Relaxed structures from a DFT study of these cases:
- an O vacancy with added N near the interface of orthorhombic Hf0.5Zr0.5O2(100) on amorphous SiO2
- an O vacancy near the interface of orthorhombic Hf0.5Zr0.5O2(100) on amorphous SiO2

They can include metastable forms and reference structures, such as a clean host or a free molecule. Learned potentials proposed many of the starting structures, and made any amorphous part.

A periodic cell (Hf25NO173Si37Zr25, charge +3), relaxed in r2SCAN:
261
Lattice="11.3069 0 0 0.0483 11.343 0 0 0 25.8547" pbc="T T T"
O 11.172 10.276 0.04
O 6.729 1.052 0.143
O 2.855 6.004 0.152
O 4.937 7.648 0.203
O 7.254 8.831 0.246
O 9.301 1.861 0.285
O 0.322 6.761 0.305
O 4.866 4.091 0.402
O 2.439 10.908 0.382
Zr 2.43 1.831 0.937
Zr 9.11 4.097 0.917
Hf 1.078 4.954 0.906
Hf 3.543 9.261 0.992
Zr 11.281 8.593 1.16
Hf 5.92 2.756 1.337
Zr 4.636 5.832 1.25
Zr 6.825 10.683 1.251
Hf 10.463 0.597 1.429
Hf 8.224 7.385 1.371
O 8.794 10.723 1.746
O 4.255 1.582 1.791
O 10.914 3.675 1.83
O 6.585 6.18 1.843
O 1.85 8.44 1.873
O 7.691 3.309 2.42
O 2.034 3.401 2.45
O 5.318 10.094 2.408
O 0.93 1.081 2.486
O 9.905 7.915 2.539
O 8.896 5.593 2.574
O 4.163 7.917 2.629
O 6.501 1.014 2.737
O 3.231 5.583 2.659
O 11.038 10.22 2.692
O 0.707 6.118 2.937
O 5.293 3.992 3.016
O 7.481 8.657 2.965
O 9.79 1.604 3.127
O 3.006 10.731 3.085
Zr 4.6 0.508 3.601
Zr 0.268 2.839 3.597
Zr 7.052 5.099 3.609
Zr 2.42 7.325 3.573
Zr 9.259 9.688 3.691
Hf 5.637 8.595 3.925
Hf 7.954 1.801 3.997
Hf 3.427 4.067 3.99
Hf 10.303 6.294 3.978
Hf 1.246 10.881 3.983
O 3.488 1.972 4.496
O 10.328 4.225 4.52
O 5.818 6.527 4.459
O 1.238 8.781 4.5
O 8.089 11.091 4.536
O 9.579 8.08 5.037
O 5.062 10.336 5.046
O 0.501 1.282 5.086
O 7.306 3.541 5.057
O 2.751 5.809 5.118
O 1.671 3.553 5.236
O 8.455 5.823 5.202
O 3.939 8.088 5.245
O 6.165 1.288 5.328
O 10.704 10.376 5.292
O 4.685 4.247 5.718
O 0.163 6.497 5.732
O 6.958 8.811 5.672
O 9.16 1.992 5.802
O 2.44 11.069 5.775
Zr 9.118 4.076 6.245
Zr 4.584 6.344 6.221
Zr 0.093 8.613 6.239
Zr 2.309 1.797 6.275
Zr 6.854 10.88 6.261
Hf 8.121 7.42 6.529
Hf 10.375 0.609 6.616
Hf 5.86 2.872 6.617
Hf 1.38 5.129 6.627
Hf 3.656 9.673 6.591
O 6.425 6.233 7.104
O 1.954 8.498 7.109
O 4.128 1.756 7.233
O 10.946 3.967 7.198
O 8.687 10.812 7.186
O 9.881 7.956 7.616
O 0.824 1.133 7.709
O 7.625 3.45 7.712
O 3.176 5.636 7.691
O 5.403 10.235 7.682
O 8.786 5.679 7.824
O 2.005 3.387 7.929
O 4.313 7.983 7.865
O 11.068 10.204 7.866
O 6.521 1.158 7.969
O 7.51 8.535 8.331
O 5.282 3.936 8.439
O 0.779 6.268 8.366
O 3.056 10.793 8.425
O 9.759 1.732 8.524
Zr 2.559 7.426 8.818
Zr 9.219 9.69 8.841
Zr 0.18 2.883 8.925
Zr 6.936 5.275 8.884
Zr 4.735 0.614 8.958
Hf 10.203 6.397 9.101
Hf 1.213 10.882 9.196
Hf 7.848 2.033 9.271
Hf 3.479 4.008 9.281
Hf 5.707 8.723 9.29
O 1.31 8.799 9.635
O 5.662 6.619 9.72
O 10.385 4.391 9.861
O 8.3 11.317 9.95
O 3.523 1.916 10.052
O 2.756 5.799 10.235
O 9.652 8.107 10.189
O 0.512 1.252 10.338
O 5.198 10.471 10.303
O 7.278 3.795 10.406
O 8.42 6.026 10.4
O 10.756 10.316 10.415
O 6.231 1.486 10.634
O 1.657 3.494 10.557
O 3.895 8.197 10.627
O 7.098 9.001 10.911
O 9.076 2.361 11.122
O 4.641 4.303 11.087
O 11.325 6.516 11.055
O 2.285 10.876 11.198
Hf 9.799 0.559 11.272
Zr 0.207 8.548 11.304
Zr 9.058 4.389 11.499
Zr 4.478 6.392 11.485
Zr 2.225 1.557 11.61
Hf 1.305 5.15 11.592
Zr 6.779 10.989 11.712
Hf 8.275 7.655 11.819
Hf 5.999 3.073 12.085
O 6.434 6.462 12.153
O 1.77 8.345 12.388
Hf 3.391 9.502 12.375
O 10.963 4.007 12.493
O 8.604 11.151 12.563
O 9.922 8.767 12.739
N 0.123 0.471 12.835
O 2.698 5.925 12.852
O 3.517 1.02 13.045
O 8.897 5.97 13.025
O 6.151 1.281 13.139
O 5.204 10.407 13.124
O 7.553 3.936 13.189
O 1.957 3.322 13.31
O 4.613 7.693 13.258
O 4.652 3.429 13.549
O 7.318 8.384 13.504
Si 6.158 7.298 13.588
O 0.115 10.958 13.714
Si 4.866 0.528 13.836
Si 0.424 3.779 13.896
Si 10.252 9.488 14.14
Si 7.915 5.251 14.16
O 2.753 9.805 14.26
Si 3.317 3.479 14.394
O 0.734 5.309 14.38
Si 2.252 6.01 14.46
O 6.593 6.106 14.631
O 11.13 2.57 14.707
O 0.244 8.795 14.744
O 3.177 4.904 15.153
O 2.305 7.378 15.243
Si 1.814 8.932 15.225
O 9.116 9.708 15.223
O 4.837 0.687 15.451
O 2.937 2.352 15.481
O 8.812 5.017 15.474
O 0.329 0.314 16.046
Si 11.072 1.816 16.163
Si 4.155 1.83 16.429
O 9.502 7.411 16.435
O 9.506 1.716 16.5
O 5.088 3.161 16.577
Si 9.153 8.979 16.717
O 1.69 9.534 16.729
Si 9.424 5.826 16.772
O 10.832 5.098 17.105
O 0.582 2.738 17.197
Si 0.503 10.523 17.229
O 7.519 3.124 17.37
O 10.4 9.721 17.444
O 7.727 9.143 17.472
Si 8.733 2.201 17.841
Si 6.052 3.597 17.814
O 3.687 1.389 17.91
Si 11.129 3.849 18.12
O 8.605 5.618 18.118
O 6.082 5.172 18.211
O 0.763 0.04 18.553
O 8.194 0.899 18.607
O 9.798 3.098 18.684
Si 7.035 8.925 18.961
O 5.587 2.717 19.082
Si 7.328 5.829 19.064
O 5.425 9.054 19.207
O 0.75 4.302 19.324
Si 4.267 1.835 19.39
O 7.314 7.399 19.373
O 1.282 6.888 19.679
O 7.75 10 19.928
Si 8.447 0.084 19.981
O 0.547 9.362 20.036
Si 0.297 10.941 20.033
O 4.715 0.515 20.174
O 10.053 11.216 20.205
O 3.305 2.664 20.41
Si 1.194 5.425 20.373
O 3.057 8.735 20.434
O 7.502 5.045 20.457
Si 1.529 8.224 20.569
Si 4.658 8.783 20.635
O 2.657 5.114 20.948
O 1.018 0.42 21.162
O 7.936 0.995 21.183
O 5.104 4.364 21.207
O 5.166 7.418 21.347
Si 3.593 3.915 21.441
O 0.182 5.494 21.641
Si 6.598 4.615 21.729
O 5.053 9.91 21.735
Si 4.701 0.141 21.757
O 1.033 7.93 22.089
O 7.207 3.268 22.347
O 3.282 0.423 22.416
Si 7.238 1.668 22.437
Si 1.71 0.645 22.583
O 5.768 1.023 22.589
Si 0.429 6.598 22.807
O 6.505 5.776 22.857
Si 5.458 7.01 22.887
O 3.402 3.671 23.041
O 1.407 2.125 23.17
O 4.082 6.665 23.655
O 10.376 6.741 23.662
O 6.167 8.219 23.729
O 1.231 10.909 23.686
O 8.122 1.361 23.77
O 1.589 6.186 23.847
Si 2.53 2.846 24.125
Si 2.804 6.922 24.636
O 3.327 1.732 24.978
O 2.633 8.455 25.145
Si 10.175 6.427 25.247
Si 5.881 8.674 25.227
Si 7.934 1.878 25.261
Si 1.133 11.097 25.265
O 1.879 3.574 25.485
O 10.676 4.773 25.506
O 7.438 3.382 25.628
O 5.202 10.095 25.624
O 0.595 1.222 25.803
O 8.632 5.883 25.809
O 9.672 7.978 25.837

A periodic cell (Hf25NO173Si37Zr25, charge +2, net moment 1 μB), relaxed in r2SCAN:
261
Lattice="11.3069 0 0 0.0483 11.343 0 0 0 25.8547" pbc="T T T"
O 11.181 10.243 0.023
O 2.845 5.978 0.144
O 6.727 1.018 0.158
O 4.925 7.633 0.215
O 7.247 8.802 0.246
O 9.298 1.821 0.259
O 0.316 6.731 0.303
O 4.861 4.057 0.404
O 2.436 10.89 0.363
Zr 2.43 1.798 0.922
Zr 9.109 4.062 0.913
Hf 1.076 4.922 0.909
Hf 3.539 9.264 1.04
Zr 4.634 5.806 1.244
Zr 11.285 8.566 1.156
Hf 5.916 2.724 1.345
Zr 6.833 10.65 1.268
Hf 10.467 0.566 1.419
Hf 8.223 7.354 1.375
O 8.802 10.687 1.743
O 4.258 1.534 1.773
O 10.914 3.631 1.812
O 6.584 6.148 1.841
O 1.846 8.404 1.877
O 7.699 3.267 2.417
O 2.037 3.365 2.429
O 5.327 10.046 2.417
O 0.941 1.04 2.46
O 9.913 7.877 2.537
O 3.238 5.544 2.646
O 8.896 5.559 2.564
O 4.158 7.884 2.647
O 11.039 10.188 2.694
O 6.499 0.971 2.752
O 0.712 6.07 2.925
O 5.305 3.95 3.014
O 7.489 8.627 2.964
O 3.011 10.675 3.038
O 9.794 1.566 3.109
Zr 4.602 0.459 3.603
Zr 0.274 2.797 3.592
Zr 7.063 5.059 3.614
Zr 2.419 7.285 3.586
Zr 9.27 9.645 3.7
Hf 5.646 8.548 3.941
Hf 7.966 1.759 4.008
Hf 3.439 4.027 3.982
Hf 10.31 6.251 3.978
Hf 1.257 10.836 3.979
O 3.5 1.933 4.463
O 10.335 4.187 4.503
O 5.831 6.484 4.456
O 1.246 8.746 4.502
O 8.119 11.05 4.555
O 9.586 8.04 5.035
O 5.075 10.295 5.046
O 0.514 1.233 5.051
O 7.313 3.5 5.057
O 2.77 5.763 5.097
O 1.681 3.512 5.207
O 8.471 5.779 5.197
O 6.202 1.238 5.349
O 3.949 8.041 5.258
O 10.719 10.329 5.325
O 4.697 4.191 5.712
O 0.189 6.476 5.71
O 6.976 8.772 5.669
O 2.479 11.031 5.736
O 9.181 1.953 5.781
Zr 4.599 6.292 6.236
Zr 2.322 1.756 6.26
Zr 9.122 4.03 6.256
Zr 0.086 8.574 6.265
Zr 6.872 10.834 6.285
Hf 8.147 7.382 6.543
Hf 10.372 0.569 6.642
Hf 5.882 2.821 6.636
Hf 1.396 5.092 6.605
Hf 3.672 9.639 6.595
O 6.446 6.192 7.105
O 1.943 8.512 7.127
O 4.161 1.682 7.196
O 10.961 3.949 7.159
O 8.673 10.791 7.258
O 0.845 1.076 7.639
O 9.898 7.917 7.621
O 7.648 3.389 7.73
O 3.168 5.617 7.657
O 5.426 10.179 7.694
O 8.803 5.636 7.816
O 2.015 3.354 7.874
O 4.315 7.935 7.853
O 6.539 1.114 8.029
O 11.021 10.191 7.96
O 0.787 6.231 8.345
O 7.535 8.494 8.305
O 5.293 3.923 8.406
O 3.083 10.734 8.414
O 9.766 1.731 8.466
Zr 2.538 7.412 8.828
Zr 0.195 2.851 8.884
Zr 6.964 5.19 8.877
Zr 4.725 0.596 8.984
Zr 9.188 9.691 8.959
Hf 10.229 6.358 9.105
Hf 3.487 3.954 9.247
Hf 5.726 8.653 9.248
Hf 1.242 10.816 9.21
Hf 7.915 1.94 9.353
O 5.712 6.571 9.708
O 1.291 8.759 9.687
O 10.376 4.33 9.848
O 3.55 1.953 9.9
O 0.559 1.209 10.177
O 2.767 5.763 10.191
O 9.679 8.07 10.171
O 8.42 11.322 10.156
O 7.273 3.686 10.442
O 8.43 5.941 10.377
O 5.247 10.393 10.362
O 1.659 3.457 10.522
O 3.931 8.143 10.552
O 10.832 10.315 10.603
O 6.205 1.383 10.654
O 7.25 9.046 10.784
O 0.04 6.502 11.038
O 4.615 4.267 11.06
O 9.13 2.247 11.204
O 2.495 10.966 11.153
Zr 0.184 8.531 11.447
Zr 9.033 4.303 11.529
Hf 1.311 5.119 11.545
Zr 4.462 6.346 11.467
Hf 10.253 0.665 11.576
Zr 6.828 10.962 11.62
Zr 2.237 1.584 11.654
Hf 8.258 7.562 11.735
O 6.409 6.468 12.138
Hf 5.864 3.026 12.166
O 1.869 8.405 12.305
Hf 3.505 9.523 12.25
O 10.956 3.996 12.44
O 4.113 1.609 12.723
N 0.481 1.055 12.841
O 2.663 6.046 12.761
O 9.806 8.427 12.773
O 9.18 10.906 12.896
O 8.863 5.902 12.999
O 5.189 10.571 13.063
O 6.529 1.249 13.207
O 7.474 3.935 13.215
O 4.6 7.748 13.215
O 1.983 3.59 13.308
O 7.237 8.503 13.337
Si 6.145 7.365 13.538
O 1.514 0.963 13.589
Si 5.066 0.716 13.75
O 4.738 3.91 13.655
Si 9.794 9.697 13.827
Si 0.408 3.932 13.863
O 0.12 9.713 14.064
O 2.793 10.025 14.064
Si 7.868 5.256 14.157
O 0.598 5.516 14.201
Si 2.074 6.278 14.311
Si 3.333 3.855 14.399
O 6.623 6.234 14.621
O 11.083 2.877 14.813
Si 1.564 9.329 14.819
O 1.819 7.711 14.897
O 3.014 5.271 15.15
O 8.954 9.591 15.177
O 4.835 0.921 15.344
O 2.979 2.663 15.429
O 8.747 5.046 15.494
O 0.095 0.461 15.95
Si 10.971 1.98 16.154
Si 4.16 2.046 16.352
O 9.577 7.414 16.426
O 1.427 9.693 16.394
O 9.403 1.953 16.498
O 5.105 3.357 16.588
Si 9.088 8.948 16.662
Si 9.402 5.843 16.774
O 10.791 5.088 17.125
Si 0.322 10.645 17.079
O 0.542 2.731 17.279
O 10.254 9.818 17.381
O 7.494 3.304 17.485
O 7.668 9.036 17.456
O 3.671 1.537 17.812
Si 8.688 2.337 17.892
Si 6.012 3.75 17.874
O 8.577 5.73 18.132
Si 11.115 3.872 18.17
O 6.039 5.315 18.304
O 0.709 0.037 18.45
O 8.146 0.999 18.589
O 9.777 3.164 18.778
Si 7.009 8.929 18.961
O 5.53 2.81 19.089
Si 7.336 5.909 19.128
O 5.389 9.009 19.177
Si 4.214 1.906 19.329
O 0.775 4.335 19.338
O 7.351 7.461 19.525
O 1.288 6.915 19.68
Si 8.416 0.144 19.933
O 7.675 10.089 19.857
Si 0.265 10.954 19.943
O 0.515 9.376 19.984
O 4.637 0.55 20.073
O 10.02 11.231 20.122
O 3.266 2.708 20.387
Si 1.21 5.459 20.383
O 7.512 5.055 20.481
O 3.024 8.783 20.45
Si 1.496 8.262 20.56
Si 4.631 8.795 20.618
O 2.675 5.161 20.963
O 0.979 0.415 21.1
O 7.953 1.033 21.173
O 5.105 4.36 21.245
Si 3.582 3.933 21.444
O 5.114 7.439 21.361
O 0.186 5.518 21.639
Si 4.665 0.18 21.66
O 5.072 9.959 21.658
Si 6.601 4.633 21.751
O 0.977 7.973 22.075
O 3.247 0.415 22.342
Si 7.216 1.691 22.414
O 7.226 3.295 22.375
Si 1.675 0.632 22.529
O 5.72 1.092 22.477
Si 0.412 6.627 22.804
O 6.501 5.811 22.858
Si 5.433 7.029 22.894
O 3.365 3.664 23.033
O 1.38 2.108 23.132
O 4.075 6.654 23.673
O 10.36 6.732 23.663
O 6.127 8.249 23.728
O 1.221 10.9 23.65
O 8.055 1.325 23.76
O 1.582 6.225 23.831
Si 2.498 2.818 24.106
Si 2.795 6.925 24.652
O 3.301 1.698 24.942
Si 10.169 6.401 25.248
O 2.627 8.452 25.167
Si 5.862 8.666 25.242
Si 1.133 11.072 25.237
Si 7.918 1.844 25.258
O 1.864 3.547 25.469
O 10.672 4.747 25.497
O 7.431 3.35 25.627
O 5.194 10.087 25.651
O 0.59 1.195 25.779
O 8.627 5.853 25.806
O 9.666 7.951 25.84

A periodic cell (Hf25NO173Si37Zr25, charge +3), relaxed in r2SCAN:
261
Lattice="11.3069 0 0 0.0483 11.343 0 0 0 25.8547" pbc="T T T"
O 11.173 10.238 0.029
O 2.835 5.969 0.136
O 6.723 1.002 0.159
O 4.919 7.625 0.206
O 7.24 8.791 0.246
O 9.292 1.805 0.261
O 0.306 6.717 0.3
O 4.849 4.039 0.415
O 2.43 10.88 0.368
Zr 2.429 1.788 0.918
Zr 9.106 4.046 0.906
Hf 1.067 4.909 0.898
Hf 3.529 9.244 1.019
Zr 11.275 8.553 1.148
Zr 4.625 5.798 1.229
Hf 5.915 2.706 1.345
Zr 6.825 10.636 1.267
Hf 10.461 0.554 1.421
Hf 8.215 7.338 1.365
O 8.796 10.674 1.75
O 4.253 1.519 1.782
O 10.91 3.618 1.817
O 6.575 6.13 1.84
O 1.836 8.396 1.879
O 7.697 3.253 2.421
O 2.036 3.351 2.436
O 5.319 10.041 2.425
O 0.933 1.026 2.474
O 9.904 7.863 2.53
O 3.242 5.534 2.647
O 8.893 5.543 2.559
O 4.152 7.875 2.636
O 11.032 10.173 2.702
O 6.499 0.958 2.757
O 0.711 6.058 2.927
O 5.303 3.919 3.029
O 7.48 8.614 2.961
O 9.79 1.552 3.121
O 3.001 10.667 3.067
Zr 4.594 0.45 3.599
Zr 0.273 2.779 3.59
Zr 7.057 5.04 3.602
Zr 2.412 7.277 3.573
Zr 9.259 9.63 3.69
Hf 5.633 8.54 3.931
Hf 7.962 1.745 4.008
Hf 3.434 4.01 3.974
Hf 10.306 6.235 3.966
Hf 1.244 10.825 3.988
O 3.49 1.915 4.484
O 10.335 4.168 4.512
O 5.822 6.473 4.453
O 1.234 8.732 4.509
O 8.113 11.036 4.565
O 9.584 8.021 5.024
O 0.506 1.222 5.081
O 7.311 3.483 5.066
O 2.765 5.751 5.097
O 5.064 10.287 5.06
O 1.676 3.499 5.213
O 8.463 5.756 5.18
O 3.937 8.037 5.253
O 10.701 10.316 5.343
O 6.192 1.226 5.355
O 4.685 4.172 5.721
O 0.175 6.457 5.719
O 6.969 8.762 5.659
O 9.171 1.928 5.806
O 2.456 11.018 5.765
Zr 9.124 4.01 6.245
Zr 4.593 6.279 6.213
Zr 2.317 1.745 6.264
Zr 0.078 8.56 6.263
Zr 6.863 10.819 6.267
Hf 8.141 7.356 6.505
Hf 5.878 2.81 6.634
Hf 1.395 5.078 6.596
Hf 3.662 9.632 6.594
Hf 10.365 0.546 6.666
O 6.438 6.157 7.087
O 1.938 8.501 7.131
O 4.162 1.653 7.217
O 10.961 3.937 7.178
O 8.646 10.772 7.289
O 9.875 7.911 7.61
O 0.838 1.07 7.682
O 7.644 3.378 7.741
O 3.172 5.603 7.665
O 5.426 10.168 7.718
O 8.808 5.618 7.792
O 4.315 7.924 7.842
O 2.019 3.342 7.881
O 11.003 10.184 7.993
O 6.538 1.1 8.05
O 0.797 6.228 8.347
O 7.507 8.419 8.266
O 5.297 3.907 8.414
O 3.078 10.72 8.449
O 9.757 1.727 8.511
Zr 2.537 7.414 8.821
Zr 0.193 2.842 8.895
Zr 6.965 5.189 8.851
Zr 4.728 0.574 8.983
Zr 9.106 9.635 8.951
Hf 10.238 6.331 9.072
Hf 3.489 3.988 9.223
Hf 5.708 8.626 9.225
Hf 1.216 10.829 9.226
Hf 7.887 1.96 9.366
O 5.695 6.554 9.696
O 1.319 8.77 9.703
O 3.557 1.958 9.899
O 10.368 4.324 9.851
O 9.733 8.043 10.143
O 8.445 0.028 10.231
O 2.776 5.775 10.2
O 0.53 1.218 10.255
O 8.426 5.956 10.351
O 5.244 10.339 10.419
O 1.679 3.467 10.522
O 7.258 3.705 10.456
O 3.932 8.136 10.548
O 7.405 9.13 10.616
O 10.86 10.297 10.637
O 6.208 1.351 10.673
O 0.048 6.479 11.046
O 4.609 4.269 11.076
O 9.102 2.295 11.246
O 2.509 11.031 11.197
Zr 0.204 8.507 11.437
Hf 10.119 0.635 11.477
Zr 9.044 4.341 11.525
Zr 4.472 6.35 11.472
Zr 2.373 1.666 11.628
Hf 1.339 5.125 11.559
Hf 8.294 7.605 11.662
Zr 6.799 10.903 11.658
O 6.433 6.6 12.098
Hf 5.903 3.055 12.175
Hf 3.506 9.543 12.243
O 1.881 8.421 12.317
O 10.977 3.992 12.442
O 9.798 8.487 12.739
N 0.614 1.057 12.812
O 4.151 1.669 12.754
O 2.688 6.056 12.781
O 8.897 5.981 12.964
O 9.262 10.983 12.97
O 7.173 8.743 13.134
O 5.162 10.629 13.083
O 6.561 1.283 13.229
O 7.464 4.05 13.206
O 4.599 7.823 13.203
O 2.007 3.578 13.306
Si 6.169 7.536 13.469
O 1.484 0.841 13.62
O 4.771 3.955 13.668
Si 5.104 0.764 13.783
Si 9.814 9.711 13.848
Si 0.428 3.938 13.866
Si 7.889 5.375 14.134
O 0.127 9.694 14.106
O 2.763 10.072 14.059
O 0.621 5.517 14.211
Si 2.098 6.283 14.332
Si 3.367 3.864 14.411
O 6.721 6.462 14.57
O 11.121 2.814 14.755
O 1.863 7.722 14.913
Si 1.574 9.332 14.852
O 3.024 5.268 15.171
O 8.924 9.546 15.159
O 4.861 0.944 15.372
O 2.993 2.651 15.411
O 8.731 5.104 15.477
O 0.098 0.462 15.947
Si 10.969 1.981 16.145
Si 4.162 2.061 16.376
O 1.441 9.705 16.422
O 9.401 1.98 16.467
O 9.592 7.426 16.457
O 5.084 3.386 16.607
Si 9.077 8.951 16.669
Si 9.399 5.855 16.785
O 10.784 5.083 17.102
Si 0.32 10.656 17.093
O 0.549 2.749 17.245
O 10.242 9.84 17.36
O 7.484 3.296 17.476
O 7.658 9.042 17.456
O 3.66 1.544 17.823
Si 8.689 2.338 17.876
Si 6.012 3.755 17.891
O 8.578 5.717 18.14
Si 11.117 3.876 18.156
O 6.044 5.317 18.322
O 0.681 0.064 18.458
O 8.176 0.986 18.565
O 9.783 3.16 18.758
Si 7.001 8.931 18.965
O 5.534 2.8 19.095
Si 7.343 5.913 19.145
O 5.381 8.995 19.174
Si 4.212 1.903 19.343
O 0.78 4.333 19.321
O 7.365 7.468 19.526
O 1.284 6.908 19.67
Si 8.413 0.147 19.929
O 7.654 10.102 19.854
O 0.524 9.376 19.954
Si 0.256 10.951 19.951
O 4.629 0.541 20.075
O 10.009 11.207 20.145
O 3.266 2.706 20.398
Si 1.208 5.454 20.376
O 7.518 5.059 20.497
Si 1.489 8.256 20.55
O 3.019 8.77 20.454
Si 4.625 8.782 20.616
O 2.668 5.157 20.966
O 0.976 0.405 21.107
O 7.945 1.061 21.149
O 5.104 4.363 21.244
Si 3.582 3.935 21.449
O 5.115 7.425 21.355
O 0.176 5.51 21.626
Si 4.664 0.166 21.662
O 5.068 9.945 21.656
Si 6.598 4.632 21.762
O 0.953 7.97 22.061
O 3.248 0.401 22.349
Si 7.213 1.688 22.409
O 7.215 3.292 22.391
Si 1.676 0.622 22.533
O 5.722 1.076 22.475
Si 0.397 6.621 22.79
O 6.494 5.806 22.872
Si 5.427 7.024 22.89
O 3.368 3.665 23.04
O 1.384 2.099 23.137
O 4.065 6.654 23.667
O 10.347 6.716 23.656
O 6.121 8.247 23.721
O 1.217 10.892 23.656
O 8.053 1.313 23.755
O 1.568 6.222 23.82
Si 2.502 2.811 24.105
Si 2.782 6.915 24.639
O 3.305 1.693 24.948
Si 10.16 6.386 25.239
O 2.613 8.441 25.165
Si 5.858 8.659 25.235
Si 1.127 11.064 25.24
Si 7.913 1.828 25.253
O 1.861 3.536 25.47
O 10.666 4.731 25.494
O 7.424 3.332 25.631
O 5.188 10.076 25.655
O 0.587 1.187 25.79
O 8.621 5.837 25.802
O 9.658 7.937 25.834
